Relaxed crystal structures

Y3As5O12 (I-43m), relaxed in HSE06:
{"group": "I-43m", "cell": {"a": 10.508}, "sites": [["Y", "12d", 0.25, 0.5, 0], ["As", "12e", 0.2897, 0, 0], ["As", "8c", 0.2497, 0.2497, 0.2497], ["O", "24g", 0.1429, 0.1429, 0.3328], ["O", "24g", 0.0924, 0.0924, 0.6067]]}

Y3As5O12 (R3), relaxed in HSE06:
{"group": "R3", "cell": {"a": 14.949, "c": 9.152}, "sites": [["Y", "9b", 0.0023, 0.7428, 0.5256], ["Y", "9b", -0.0106, 0.246, 0.5], ["As", "9b", 0.0912, 0.18, 0.2254], ["As", "9b", 0.8742, 0.8035, 0.8167], ["As", "3a", 0, 0, 0.5128], ["As", "9b", 0.6496, 0.8294, 0.8414], ["O", "9b", 0.0551, 0.1237, 0.4208], ["O", "9b", 0.1664, 0.3299, 0.0319], ["O", "9b", 0.7385, 0.773, 0.7806], ["O", "9b", 0.0415, 0.7634, 0.7813], ["O", "9b", 0.0392, 0.2584, 0.2684], ["O", "9b", 0.2179, 0.2566, 0.2835], ["O", "9b", 0.8304, 0.6747, 0.8644], ["O", "9b", 0.8999, 0.8013, 0.6278]]}

La3As5O12 (R3), relaxed in HSE06:
{"group": "R3", "cell": {"a": 15.516, "c": 9.627}, "sites": [["La", "9b", 0.0049, 0.7449, 0.5256], ["La", "9b", -0.0143, 0.247, 0.4934], ["As", "9b", 0.091, 0.1726, 0.2312], ["As", "9b", 0.8684, 0.806, 0.8113], ["As", "3a", 0, 0, 0.5037], ["As", "9b", 0.65, 0.8291, 0.8376], ["O", "9b", 0.0586, 0.12, 0.4176], ["O", "9b", 0.1668, 0.3312, 0.0175], ["O", "9b", 0.7372, 0.775, 0.7775], ["O", "9b", 0.0469, 0.7653, 0.7795], ["O", "9b", 0.0395, 0.2481, 0.2612], ["O", "9b", 0.213, 0.2536, 0.2787], ["O", "9b", 0.8314, 0.6828, 0.8568], ["O", "9b", 0.8976, 0.804, 0.6334]]}

Lu3As5O12 (R3), relaxed in HSE06:
{"group": "R3", "cell": {"a": 14.816, "c": 9.041}, "sites": [["Lu", "9b", 0.0019, 0.7416, 0.5256], ["Lu", "9b", -0.0099, 0.2449, 0.5003], ["As", "9b", 0.0911, 0.1821, 0.222], ["As", "9b", 0.8764, 0.8033, 0.8172], ["As", "3a", 0, 0, 0.5126], ["As", "9b", 0.65, 0.8291, 0.8413], ["O", "9b", 0.052, 0.1241, 0.4192], ["O", "9b", 0.1658, 0.3289, 0.0346], ["O", "9b", 0.74, 0.7741, 0.7806], ["O", "9b", 0.0401, 0.7626, 0.781], ["O", "9b", 0.0388, 0.2612, 0.2689], ["O", "9b", 0.2187, 0.2567, 0.2847], ["O", "9b", 0.8299, 0.6728, 0.8655], ["O", "9b", 0.9008, 0.8006, 0.6255]]}

Lu3As5O12 (P1), relaxed in HSE06:
{"group": "P1", "cell": {"a": 9.042, "b": 9.064, "c": 9.048, "alpha": 109.12, "beta": 109.47, "gamma": 109.65}, "sites": [["Lu", "1a", 0.5, 0.25, 0.75], ["Lu", "1a", 0.498, 0.7467, 0.2514], ["Lu", "1a", 0.271, 0.5258, 0.7652], ["Lu", "1a", 0.7378, 0.4894, 0.2606], ["Lu", "1a", 0.2277, 0.7536, 0.484], ["Lu", "1a", 0.7577, 0.227, 0.4882], ["As", "1a", 0.5172, 0.5208, 0.512], ["As", "1a", 0.4785, 0.0018, 0.0125], ["As", "1a", 0.009, 0.4893, 0.0067], ["As", "1a", -0.0128, -0.0151, 0.4649], ["As", "1a", 0.0434, 0.3129, 0.3144], ["As", "1a", 0.3071, 0.0445, 0.3074], ["As", "1a", 0.262, 0.261, 0.9472], ["As", "1a", 0.7333, 0.6886, 0.0021], ["As", "1a", -0.0011, 0.6878, 0.7293], ["As", "1a", 0.6802, -0.0005, 0.732], ["O", "1a", 0.2914, 0.4894, 0.4791], ["O", "1a", 0.6878, 0.1872, 0.1982], ["O", "1a", 0.4719, 0.291, 0.4753], ["O", "1a", 0.1898, 0.6916, 0.1942], ["O", "1a", 0.5044, 0.5067, 0.3119], ["O", "1a", 0.1905, 0.1828, 0.7049], ["O", "1a", 0.4964, 0.8109, 0.0041], ["O", "1a", 0.8096, 0.5169, -0.0053], ["O", "1a", 0.0183, 0.5297, 0.8199], ["O", "1a", -0.0121, 0.7994, 0.4883], ["O", "1a", 0.7998, -0.0108, 0.4826], ["O", "1a", 0.5159, 0.0095, 0.8122], ["O", "1a", 0.2934, 0.4769, -0.0094], ["O", "1a", 0.4811, 0.2998, -0.0054], ["O", "1a", 0.0201, 0.3136, 0.4989], ["O", "1a", -0.0071, 0.4795, 0.2976], ["O", "1a", 0.3012, 0.0105, 0.4858], ["O", "1a", 0.4801, 0.0015, 0.3024], ["O", "1a", 0.6936, 0.685, 0.176], ["O", "1a", 0.6963, 0.184, 0.6965], ["O", "1a", 0.1796, 0.6993, 0.692], ["O", "1a", 0.52, 0.5141, 0.8133], ["O", "1a", 0.5039, 0.8176, 0.5196], ["O", "1a", 0.8125, 0.5015, 0.525]]}

Lu3As5O12 (R3), relaxed in r2SCAN:
{"group": "R3", "cell": {"a": 14.798, "c": 8.985}, "sites": [["Lu", "9b", 0.0087, 0.7569, 0.5], ["Lu", "9b", 0.0004, 0.2392, 0.4813], ["As", "9b", 0.1055, 0.2105, 0.1564], ["As", "9b", 0.8828, 0.8104, 0.8002], ["As", "3a", 0, 0, 0.527], ["As", "9b", 0.6548, 0.8324, 0.814], ["O", "9b", 0.0632, 0.1283, 0.4392], ["O", "9b", 0.1662, 0.3272, 0.0219], ["O", "9b", 0.7457, 0.7833, 0.7622], ["O", "9b", 0.0372, 0.766, 0.7618], ["O", "9b", 0.0406, 0.2685, 0.2448], ["O", "9b", 0.2229, 0.2653, 0.2551], ["O", "9b", 0.8325, 0.6796, 0.8579], ["O", "9b", 0.8984, 0.7956, 0.611]]}

Ho3As5O12 (R3), relaxed in HSE06:
{"group": "R3", "cell": {"a": 14.896, "c": 9.106}, "sites": [["Ho", "9b", 0.0019, 0.7427, 0.5256], ["Ho", "9b", -0.0102, 0.2459, 0.5013], ["As", "9b", 0.0911, 0.1803, 0.2252], ["As", "9b", 0.8746, 0.8035, 0.8178], ["As", "3a", 0, 0, 0.5145], ["As", "9b", 0.6492, 0.8293, 0.8419], ["O", "9b", 0.0551, 0.1241, 0.4219], ["O", "9b", 0.1668, 0.3304, 0.0336], ["O", "9b", 0.7384, 0.7727, 0.781], ["O", "9b", 0.0411, 0.763, 0.7816], ["O", "9b", 0.0389, 0.259, 0.2692], ["O", "9b", 0.2182, 0.2567, 0.2839], ["O", "9b", 0.8305, 0.6742, 0.8654], ["O", "9b", 0.9002, 0.8014, 0.6279]]}

Er3As5O12 (P1), relaxed in r2SCAN:
{"group": "P1", "cell": {"a": 9.062, "b": 9.076, "c": 9.063, "alpha": 109.18, "beta": 109.48, "gamma": 109.63}, "sites": [["Er", "1a", 0.5, 0.25, 0.75], ["Er", "1a", 0.4971, 0.7463, 0.2508], ["Er", "1a", 0.2698, 0.5214, 0.7634], ["Er", "1a", 0.7384, 0.4884, 0.259], ["Er", "1a", 0.2296, 0.7544, 0.4874], ["Er", "1a", 0.7576, 0.2295, 0.4917], ["As", "1a", 0.5216, 0.5246, 0.5151], ["As", "1a", 0.4742, 0.0004, 0.0138], ["As", "1a", 0.0093, 0.4846, 0.0082], ["As", "1a", -0.0152, -0.0165, 0.4602], ["As", "1a", 0.0459, 0.3124, 0.3144], ["As", "1a", 0.3084, 0.0477, 0.3085], ["As", "1a", 0.2588, 0.2581, 0.9433], ["As", "1a", 0.7371, 0.6884, 0.004], ["As", "1a", -0.0015, 0.6861, 0.733], ["As", "1a", 0.6783, -0.0028, 0.735], ["O", "1a", 0.2943, 0.4915, 0.4843], ["O", "1a", 0.6843, 0.1873, 0.1976], ["O", "1a", 0.4792, 0.2939, 0.4815], ["O", "1a", 0.1898, 0.689, 0.1935], ["O", "1a", 0.5048, 0.5064, 0.3128], ["O", "1a", 0.1929, 0.1886, 0.7024], ["O", "1a", 0.4932, 0.8099, 0.0054], ["O", "1a", 0.8084, 0.5121, -0.0019], ["O", "1a", 0.0123, 0.5198, 0.8155], ["O", "1a", -0.0112, 0.8002, 0.4869], ["O", "1a", 0.7996, -0.011, 0.4816], ["O", "1a", 0.5077, 0.0045, 0.8077], ["O", "1a", 0.2928, 0.4759, -0.008], ["O", "1a", 0.4788, 0.2987, -0.0057], ["O", "1a", 0.0176, 0.3115, 0.4958], ["O", "1a", -0.006, 0.4783, 0.298], ["O", "1a", 0.3001, 0.0098, 0.484], ["O", "1a", 0.4792, 0.0011, 0.3032], ["O", "1a", 0.6932, 0.6853, 0.1757], ["O", "1a", 0.697, 0.1817, 0.699], ["O", "1a", 0.1775, 0.6975, 0.6934], ["O", "1a", 0.5234, 0.5168, 0.815], ["O", "1a", 0.5052, 0.8168, 0.5199], ["O", "1a", 0.8129, 0.5039, 0.5256]]}

Al3As5O12 (R3), relaxed in HSE06:
{"group": "R3", "cell": {"a": 13.894, "c": 8.732}, "sites": [["Al", "9b", 0.8925, 0.552, 0.739], ["Al", "9b", 0.7113, 0.7478, 0.4917], ["As", "3a", 0, 0, 0.4524], ["As", "9b", 0.8339, 0.6649, 0.1348], ["As", "9b", 0.1275, 0.9224, 0.1559], ["As", "9b", 0.9266, 0.8054, 0.7539], ["O", "9b", 0.9533, 0.786, 0.2065], ["O", "9b", 0.6173, 0.6872, 0.8461], ["O", "9b", 0.8308, 0.6976, 0.9363], ["O", "9b", 0.9786, 0.873, 0.5463], ["O", "9b", 0.1579, 0.8202, 0.1018], ["O", "9b", 0.1277, 0.9159, 0.3652], ["O", "9b", 0.9633, 0.7025, 0.7104], ["O", "9b", 0.7884, 0.7497, 0.6813]]}
